Relaxed structures: ZnBi2F12

The amount of O in a sheet of ZnBi2F12 was varied, by putting it in place of one F atom (site 2 of 6) in cells of 45 and 15 atoms. In each cell the atoms and the in-plane lattice relaxed.

A sheet of ZnBi2F12, relaxed in HSE06 (doubtful: two programs disagree under PBEsol):
15
Lattice="5.3135 -0.0078 0 -2.6102 4.9442 0 0 0 20.7406" pbc="T T F"
F -0.955 2.531 6.583
F 0.789 4.745 7.14
F 1.689 2.061 7.752
Bi 0.114 3.172 8.074
F -1.501 4.185 8.82
F -0.539 1.658 9.296
F 1.062 3.908 9.751
Zn 0 0 10.37
F 1.642 1.029 10.99
F 3.242 3.278 11.444
F 4.205 0.752 11.921
Bi 2.589 1.764 12.666
F 1.014 2.876 12.989
F 1.915 0.191 13.6
F 3.659 2.405 14.158

A sheet of ZnBi2F12, relaxed in r2SCAN (doubtful: two programs disagree under PBEsol):
15
Lattice="5.0765 -0.0175 0 -2.5028 4.9138 0 0 0 20.7406" pbc="T T F"
F -0.887 2.464 6.549
F 0.881 4.66 7.212
F 1.69 1.944 7.904
Bi 0.104 3.096 8.114
F -1.542 4.159 8.754
F -0.654 1.601 9.321
F 0.939 3.834 9.866
Zn 0 0 10.37
F 1.634 1.062 10.875
F 3.228 3.295 11.42
F 4.116 0.738 11.986
Bi 2.47 1.8 12.626
F 0.884 2.953 12.837
F 1.693 0.236 13.529
F 3.461 2.432 14.192

A sheet of ZnBi2F12, relaxed in r2SCAN+D3(BJ):
15
Lattice="5.0163 -0.0221 0 -2.4775 4.8954 0 0 0 20.7406" pbc="T T F"
F -0.88 2.445 6.539
F 0.892 4.629 7.22
F 1.678 1.909 7.924
Bi 0.097 3.071 8.116
F -1.547 4.143 8.74
F -0.678 1.587 9.323
F 0.909 3.805 9.879
Zn 0 0 10.37
F 1.63 1.069 10.862
F 3.217 3.286 11.418
F 4.086 0.731 12.001
Bi 2.442 1.802 12.625
F 0.861 2.964 12.817
F 1.647 0.244 13.521
F 3.419 2.428 14.201

A sheet of ZnBi2F12, relaxed in HISS:
15
Lattice="5.2964 -0.0075 0 -2.6015 4.9152 0 0 0 20.7406" pbc="T T F"
F -0.961 2.527 6.612
F 0.783 4.714 7.155
F 1.673 2.053 7.754
Bi 0.114 3.156 8.081
F -1.477 4.157 8.843
F -0.518 1.653 9.297
F 1.069 3.884 9.734
Zn 0 0 10.37
F 1.626 1.024 11.007
F 3.213 3.255 11.444
F 4.172 0.75 11.898
Bi 2.581 1.752 12.659
F 1.022 2.855 12.986
F 1.912 0.193 13.586
F 3.656 2.38 14.129

O substituting for F (site 2 of 6) in a sheet of ZnBi2F12, 2.78% O, spin-polarized, relaxed in HSE06:
45
Lattice="8.0224 4.9599 0 -7.8955 4.9318 0 0 0 20.7406" pbc="T T F"
F -0.95 2.523 6.592
F -3.522 7.443 6.591
F 1.794 7.459 6.585
F -4.493 4.718 7.146
F 0.804 4.733 7.127
F 6.118 4.737 7.112
F 1.698 2.053 7.761
F -0.876 6.996 7.77
F 4.431 7.001 7.784
Bi 0.126 3.171 8.076
Bi -2.452 8.111 8.071
Bi 2.849 8.109 8.082
F -1.487 4.196 8.815
F 3.827 4.197 8.802
F 1.229 9.12 8.812
F -0.53 1.662 9.303
F -3.108 6.614 9.317
F 2.187 6.599 9.303
F 1.077 3.914 9.745
F -1.512 8.869 9.74
F -4.236 3.901 9.761
Zn -7.891 4.932 10.372
Zn -2.593 4.939 10.374
Zn 2.725 4.934 10.371
F -6.243 5.911 10.995
F -0.924 5.956 10.995
F 4.363 5.988 10.978
F -2.005 3.255 11.399
F 3.268 3.278 11.425
F 0.642 8.222 11.449
F -1.12 0.72 11.939
F 1.635 5.708 11.933
O -3.598 5.677 12.049
Bi -2.716 1.789 12.641
Bi 2.565 1.789 12.679
Bi 0.007 6.705 12.67
F 0.956 2.878 12.866
F -4.251 2.987 12.88
F -1.611 7.768 12.97
F -0.634 5.135 13.63
F 4.562 5.23 13.61
F -6.016 5.168 13.651
F -1.664 2.433 14.142
F 1.067 7.389 14.149
F 3.504 2.57 14.201

O substituting for F (site 2 of 6) in a sheet of ZnBi2F12, 2.78% O, spin-polarized, relaxed in PBEsol:
45
Lattice="7.8429 4.9136 0 -7.7203 4.8891 0 0 0 20.7406" pbc="T T F"
F 1.743 7.35 6.545
F -0.929 2.499 6.563
F -3.437 7.365 6.554
F 6.059 4.699 7.149
F -4.352 4.67 7.163
F 0.854 4.704 7.181
F 1.694 1.978 7.831
F -0.813 6.87 7.842
F 4.37 6.865 7.821
Bi 0.111 3.13 8.11
Bi -2.401 8.021 8.092
Bi 2.772 7.998 8.093
F -1.546 4.183 8.788
F 3.663 4.184 8.766
F 1.11 9.035 8.775
F -0.621 1.604 9.323
F -3.147 6.523 9.332
F 2.046 6.489 9.328
F -4.179 3.831 9.827
F 1.015 3.848 9.849
F 6.196 3.883 9.833
Zn 0.002 0.001 10.375
Zn -2.567 4.908 10.395
Zn 2.668 4.873 10.388
F -6.056 5.853 10.911
F -0.852 5.907 10.888
F 4.287 5.994 10.908
F -1.793 3.255 11.34
F 3.314 3.262 11.406
F 0.694 8.186 11.455
F -1.046 0.676 11.999
F 1.688 5.653 11.984
O -3.41 5.529 12.114
Bi -2.635 1.856 12.603
Bi -0.013 6.642 12.642
Bi 2.561 1.743 12.656
F -4.104 3.221 12.743
F 0.948 2.875 12.815
F -1.698 7.672 12.873
F -0.672 5.042 13.586
F -5.948 5.101 13.636
F 4.297 5.328 13.594
F -1.628 2.468 14.176
F 3.468 2.533 14.224
F 0.982 7.35 14.185

O substituting for F (site 2 of 6) in a sheet of ZnBi2F12, 2.78% O, spin-polarized, relaxed in r2SCAN:
45
Lattice="7.6545 4.8748 0 -7.5795 4.9218 0 0 0 20.7406" pbc="T T F"
F 1.689 7.343 6.544
F -3.387 7.362 6.547
F -0.9 2.478 6.554
F 5.966 4.641 7.197
F -4.206 4.67 7.217
F 0.877 4.664 7.218
F 1.677 1.944 7.897
F -0.808 6.847 7.896
F 4.267 6.828 7.895
Bi 0.097 3.102 8.119
Bi -2.39 8.003 8.105
Bi 2.678 7.973 8.111
F 3.543 4.144 8.743
F -1.548 4.165 8.766
F 1.031 9.029 8.757
F -0.658 1.601 9.322
F -3.146 6.517 9.329
F 1.927 6.479 9.325
F -4.137 3.834 9.864
F 0.95 3.824 9.868
F -1.556 8.742 9.857
Zn 0.003 0.007 10.37
Zn -2.519 4.911 10.386
Zn 2.59 4.876 10.374
F -5.935 5.938 10.885
F -0.826 5.925 10.864
F 4.214 5.968 10.869
F -1.786 3.283 11.379
F 3.254 3.283 11.41
F 0.692 8.195 11.44
F -0.984 0.707 12.005
F 1.656 5.664 11.997
O -3.364 5.604 12.113
Bi -2.595 1.842 12.607
Bi 2.475 1.797 12.647
Bi -0.028 6.671 12.623
F 0.866 2.926 12.763
F -4.124 3.096 12.759
F -1.716 7.696 12.786
F 4.211 5.206 13.532
F -0.719 5.087 13.553
F -5.9 5.168 13.569
F -1.617 2.463 14.184
F 3.344 2.556 14.236
F 0.914 7.385 14.183

O substituting for F (site 2 of 6) in a sheet of ZnBi2F12, 2.78% O, spin-polarized, relaxed in r2SCAN+D3(BJ):
45
Lattice="7.563 4.844 0 -7.4976 4.9043 0 0 0 20.7406" pbc="T T F"
F -0.902 2.464 6.544
F -3.355 7.316 6.537
F 1.667 7.296 6.533
F -4.131 4.641 7.226
F 0.886 4.632 7.223
F 5.922 4.601 7.204
F 1.659 1.906 7.911
F -0.795 6.786 7.918
F 4.224 6.765 7.919
Bi 0.086 3.076 8.119
Bi 2.639 7.92 8.113
Bi -2.373 7.952 8.106
F 3.481 4.12 8.726
F 0.992 8.984 8.739
F -1.554 4.148 8.757
F -0.685 1.585 9.321
F 1.869 6.438 9.325
F -3.148 6.479 9.33
F -4.111 3.806 9.879
F 0.922 3.791 9.877
F -1.562 8.685 9.87
Zn 0.003 0.007 10.367
Zn 2.557 4.849 10.37
Zn -2.5 4.891 10.392
F -5.859 5.93 10.868
F -0.81 5.909 10.859
F 4.176 5.949 10.856
F -1.739 3.276 11.379
F 3.243 3.272 11.407
F 0.707 8.162 11.438
F -0.957 0.7 12.017
F 1.654 5.636 12.008
O -3.317 5.579 12.13
Bi -2.562 1.845 12.605
Bi 2.445 1.798 12.643
Bi -0.025 6.651 12.625
F 0.841 2.937 12.736
F -4.084 3.112 12.743
F -1.711 7.682 12.777
F 4.136 5.185 13.524
F -0.727 5.071 13.556
F -5.872 5.159 13.557
F -1.596 2.46 14.193
F 3.294 2.555 14.245
F 0.913 7.361 14.189

O substituting for F (site 2 of 6) in a sheet of ZnBi2F12, 2.78% O, spin-polarized, relaxed in HISS:
45
Lattice="7.9864 4.9219 0 -7.872 4.9133 0 0 0 20.7406" pbc="T T F"
F -0.948 2.523 6.616
F -3.525 7.423 6.615
F 1.773 7.428 6.611
F 6.083 4.71 7.138
F -4.486 4.703 7.169
F 0.795 4.71 7.154
F 1.681 2.051 7.768
F -0.894 6.97 7.768
F 4.396 6.968 7.784
Bi 0.122 3.157 8.086
Bi -2.456 8.073 8.079
Bi 2.828 8.065 8.091
F -1.471 4.166 8.835
F 3.821 4.163 8.827
F 1.229 9.063 8.834
F -0.516 1.657 9.302
F -3.089 6.582 9.312
F 2.188 6.563 9.303
F 1.075 3.89 9.737
F -1.509 8.816 9.729
F -4.217 3.881 9.75
Zn -7.867 4.914 10.37
Zn -2.586 4.914 10.373
Zn 2.708 4.905 10.373
F -6.235 5.895 11.004
F -0.931 5.924 10.996
F 4.335 5.948 10.993
F -2.025 3.238 11.407
F 3.235 3.256 11.431
F 0.617 8.174 11.448
F -1.125 0.727 11.915
F 1.607 5.681 11.912
O -3.616 5.661 12.013
Bi -2.703 1.773 12.638
Bi 2.554 1.772 12.671
Bi -0.003 6.665 12.656
F -4.234 2.942 12.899
F 0.96 2.852 12.869
F -1.607 7.718 12.954
F -5.998 5.138 13.621
F -0.643 5.104 13.596
F 4.561 5.176 13.588
F -1.649 2.405 14.121
F 1.048 7.333 14.125
F 3.492 2.529 14.181

O substituting for F (site 2 of 6) in a sheet of ZnBi2F12, 8.33% O, spin-polarized, relaxed in HSE06 (doubtful: two programs disagree under PBEsol):
15
Lattice="5.3137 0.019 0 -2.5845 4.9408 0 0 0 20.7406" pbc="T T F"
F -0.92 2.505 6.592
F 0.816 4.734 7.129
F 1.723 2.061 7.774
Bi 0.143 3.17 8.078
F -1.48 4.184 8.801
F -0.509 1.669 9.317
F 1.086 3.926 9.749
Zn -2.574 4.928 10.372
F 1.683 0.97 10.983
F 3.294 3.259 11.402
O 4.315 0.727 12.056
Bi 2.587 1.788 12.661
F 0.965 2.886 12.803
F 1.893 0.255 13.654
F 3.5 2.596 14.183

O substituting for F (site 2 of 6) in a sheet of ZnBi2F12, 8.33% O, spin-polarized, relaxed in PBEsol (doubtful: two programs disagree under PBEsol):
15
Lattice="5.22 0.1128 0 -2.4484 4.7314 0 0 0 20.7406" pbc="T T F"
F -0.857 2.367 6.527
F 0.935 4.567 7.099
F 1.781 1.878 7.818
Bi 0.186 3.018 8.063
F -1.476 4.045 8.766
F -0.585 1.52 9.29
F 1.08 3.761 9.795
Zn 2.729 4.784 10.402
F 1.583 1.034 11.003
F 3.496 3.142 11.332
O 4.282 0.581 12.121
Bi 2.622 1.783 12.658
F 1.17 3.21 12.74
F 1.616 0.492 13.767
F 3.612 2.57 14.175

O substituting for F (site 2 of 6) in a sheet of ZnBi2F12, 8.33% O, spin-polarized, relaxed in r2SCAN (doubtful: two programs disagree under PBEsol):
15
Lattice="5.0823 -0.0315 0 -2.5189 4.9292 0 0 0 20.7406" pbc="T T F"
F -0.911 2.495 6.551
F 0.861 4.693 7.222
F 1.668 1.965 7.882
Bi 0.088 3.121 8.114
F -1.559 4.181 8.761
F -0.651 1.625 9.333
F 0.942 3.84 9.865
Zn 0.006 0.018 10.379
F 1.698 0.997 10.851
F 3.234 3.281 11.403
O 4.239 0.674 12.116
Bi 2.491 1.782 12.62
F 0.791 2.81 12.689
F 1.777 0.196 13.547
F 3.271 2.606 14.222

O substituting for F (site 2 of 6) in a sheet of ZnBi2F12, 8.33% O, spin-polarized, relaxed in r2SCAN+D3(BJ):
15
Lattice="5.0268 -0.0386 0 -2.4984 4.9108 0 0 0 20.7406" pbc="T T F"
F -0.907 2.479 6.541
F 0.87 4.664 7.229
F 1.655 1.933 7.9
Bi 0.079 3.098 8.114
F -1.564 4.167 8.748
F -0.677 1.613 9.333
F 0.913 3.81 9.877
Zn 0.004 0.022 10.378
F 1.694 1.002 10.84
F 3.217 3.271 11.402
O 4.208 0.66 12.128
Bi 2.468 1.78 12.619
F 0.763 2.802 12.673
F 1.746 0.197 13.543
F 3.229 2.606 14.228

O substituting for F (site 2 of 6) in a sheet of ZnBi2F12, 8.33% O, spin-polarized, relaxed in HISS:
15
Lattice="5.2887 0.0166 0 -2.5745 4.9177 0 0 0 20.7406" pbc="T T F"
F -0.912 2.495 6.618
F 0.809 4.707 7.148
F 1.714 2.058 7.787
Bi 0.144 3.154 8.088
F -1.459 4.155 8.822
F -0.491 1.662 9.317
F 1.087 3.905 9.74
Zn -2.561 4.904 10.372
F 1.668 0.972 10.99
F 3.263 3.242 11.406
O 4.273 0.735 12.027
Bi 2.57 1.778 12.652
F 0.963 2.867 12.796
F 1.878 0.255 13.628
F 3.479 2.569 14.163
